Relaxed structures: Pna21 ZnGeN2(100) on P63mc ZnO(10-10)

1 cell of ZnGeN2(100) on 2 of ZnO(10-10), with [001] along [0001]; the film is strained by +0.7% and +0.4% in the plane and −0.2% along its normal. The learned potential PET-MAD placed the film on the substrate, for up to three pairs of terminations. DFT then relaxed up to 6 Å on each side of the interface, with the rest of the substrate held and the rest of the film rigid, and the same atoms of each slab alone.

The interface (14 Ge, 28 N, 32 O and 46 Zn atoms), relaxed in r2SCAN+rVV10:
120
Lattice="0 5.2019 0 -6.4641 0 0 0 0 53.76" pbc="T T F"
O -4.851 3.217 7.101
O -1.619 3.217 7.101
Zn -4.855 5.027 7.425
Zn -1.623 5.027 7.425
Zn -3.235 2.608 7.903
Zn -0.003 2.608 7.903
O -3.239 0.644 8.03
O -0.007 0.644 8.03
O -3.233 3.235 9.859
O -0.001 3.235 9.859
Zn -3.233 5.194 9.932
Zn -0.002 5.194 9.932
O -4.849 0.644 10.808
O -1.617 0.644 10.808
Zn -4.849 2.624 10.777
Zn -1.617 2.624 10.777
Zn -4.848 0.002 12.662
Zn -1.616 0.002 12.662
O -4.848 3.228 12.662
O -1.616 3.228 12.662
O -3.232 0.627 13.595
O 0 0.627 13.595
Zn -3.232 2.603 13.595
Zn 0 2.603 13.595
Zn -3.232 0.002 15.461
Zn 0 0.002 15.461
O -3.232 3.228 15.461
O 0 3.228 15.461
O -4.848 0.627 16.395
O -1.616 0.627 16.395
Zn -4.848 2.603 16.395
Zn -1.616 2.603 16.395
Zn -4.848 0.002 18.261
Zn -1.616 0.002 18.261
O -4.848 3.228 18.261
O -1.616 3.228 18.261
O -3.232 0.627 19.194
O 0 0.627 19.194
Zn -3.232 2.603 19.194
Zn 0 2.603 19.194
Zn -3.232 0.002 21.059
Zn 0 0.002 21.059
O -3.232 3.228 21.059
O 0 3.228 21.059
O -4.848 0.627 21.992
O -1.616 0.627 21.992
Zn -4.848 2.603 21.992
Zn -1.616 2.603 21.992
O -1.61 3.227 23.843
Zn -1.616 5.195 23.847
Zn -4.844 0.005 23.861
O -4.851 3.232 23.854
O -3.216 0.624 24.799
O -0.011 0.626 24.79
Zn -3.227 2.599 24.764
Zn -0.002 2.601 24.781
O -3.202 3.235 26.603
O -0.024 3.229 26.637
Zn -6.435 5.195 26.638
Zn -3.252 5.198 26.657
O -4.853 0.662 27.518
Zn -4.838 2.642 27.599
Zn -1.62 2.702 27.632
O -1.584 0.631 27.729
Zn -4.869 0.056 29.441
N -4.794 3.281 29.426
Ge -1.659 0.09 29.496
N -1.738 3.438 29.487
N -3.161 0.85 30.217
Ge -3.294 2.72 30.28
Zn -0.003 2.716 30.317
N -0.133 0.674 30.359
Zn -3.249 0.112 32.13
Ge -0.017 0.113 32.149
N -3.322 3.273 32.066
N -6.385 3.457 32.231
N -4.964 0.857 32.912
Ge -4.854 2.723 32.979
Zn -1.625 2.716 33.024
N -1.529 0.678 33.086
Zn -4.862 0.12 34.825
N -4.76 3.279 34.751
Ge -1.627 0.119 34.859
N -1.727 3.455 34.92
N -3.147 0.853 35.629
Ge -3.245 2.718 35.691
Zn -0.011 2.723 35.725
N -0.109 0.677 35.799
Zn -3.242 0.121 37.539
N -3.342 3.278 37.464
Ge -0.013 0.118 37.572
N -6.379 3.454 37.634
N -4.958 0.854 38.343
Ge -4.859 2.719 38.404
Zn -1.63 2.721 38.439
N -1.527 0.678 38.512
N -4.76 3.279 40.176
Zn -4.862 0.12 40.25
Ge -1.627 0.119 40.285
N -1.727 3.455 40.345
N -3.147 0.853 41.055
Ge -3.245 2.718 41.117
N -0.109 0.677 41.224
Zn -0.011 2.723 41.15
N -3.341 3.284 42.895
Zn -3.239 0.127 42.977
Ge -0.022 0.139 43.008
N -6.391 3.466 43.057
N -4.954 0.855 43.757
Ge -4.877 2.706 43.778
Zn -1.614 2.695 43.805
N -1.543 0.662 43.941
N -4.758 3.299 45.598
Zn -4.902 0.118 45.794
Ge -1.533 0.16 45.798
N -1.672 3.482 45.841
Ge -3.192 2.593 46.18
N -3.147 0.858 46.405
Zn -0.002 2.533 46.38
N -0.07 0.676 46.664

The strained slab of Pna21 ZnGeN2(100) alone (14 Ge, 28 N and 14 Zn atoms), relaxed in r2SCAN+rVV10:
56
Lattice="0 5.2019 0 -6.4641 0 0 0 0 30.72" pbc="T T F"
N -4.804 3.27 6.681
N -1.719 3.449 6.954
Zn -4.875 5.136 6.969
Ge -1.679 5.189 7.149
N -3.197 0.871 7.53
Ge -3.336 2.753 7.547
Zn -6.434 2.713 7.551
N -0.116 0.696 7.756
N -3.327 3.256 9.41
Zn -3.256 0.085 9.54
Ge -6.462 0.094 9.565
N -6.379 3.449 9.598
N -4.947 0.856 10.289
Ge -4.846 2.729 10.337
Zn -1.63 2.72 10.364
N -1.528 0.674 10.454
N -4.756 3.271 12.122
Zn -4.858 0.112 12.196
Ge -1.623 0.111 12.23
N -1.723 3.447 12.291
N -3.143 0.845 13
Ge -3.241 2.71 13.062
Zn -0.007 2.715 13.096
N -0.106 0.669 13.17
N -3.339 3.27 14.835
Zn -3.238 0.113 14.91
Ge -0.009 0.109 14.943
N -6.375 3.445 15.005
N -4.954 0.845 15.714
Ge -4.855 2.71 15.775
Zn -1.626 2.712 15.81
N -1.523 0.669 15.883
N -4.756 3.271 17.547
Zn -4.858 0.112 17.621
Ge -1.623 0.111 17.656
N -1.723 3.447 17.717
N -3.143 0.845 18.426
Ge -3.241 2.71 18.488
Zn -0.007 2.715 18.521
N -0.106 0.669 18.595
Zn -3.235 0.118 20.348
N -3.337 3.276 20.266
Ge -0.018 0.131 20.379
N -6.387 3.458 20.428
N -4.95 0.847 21.128
Ge -4.873 2.697 21.149
Zn -1.61 2.687 21.176
N -1.539 0.653 21.312
N -4.755 3.29 22.969
Zn -4.898 0.11 23.165
Ge -1.529 0.151 23.169
N -1.669 3.473 23.212
Ge -3.188 2.585 23.551
N -3.143 0.849 23.776
Zn -6.462 2.525 23.751
N -0.066 0.667 24.035
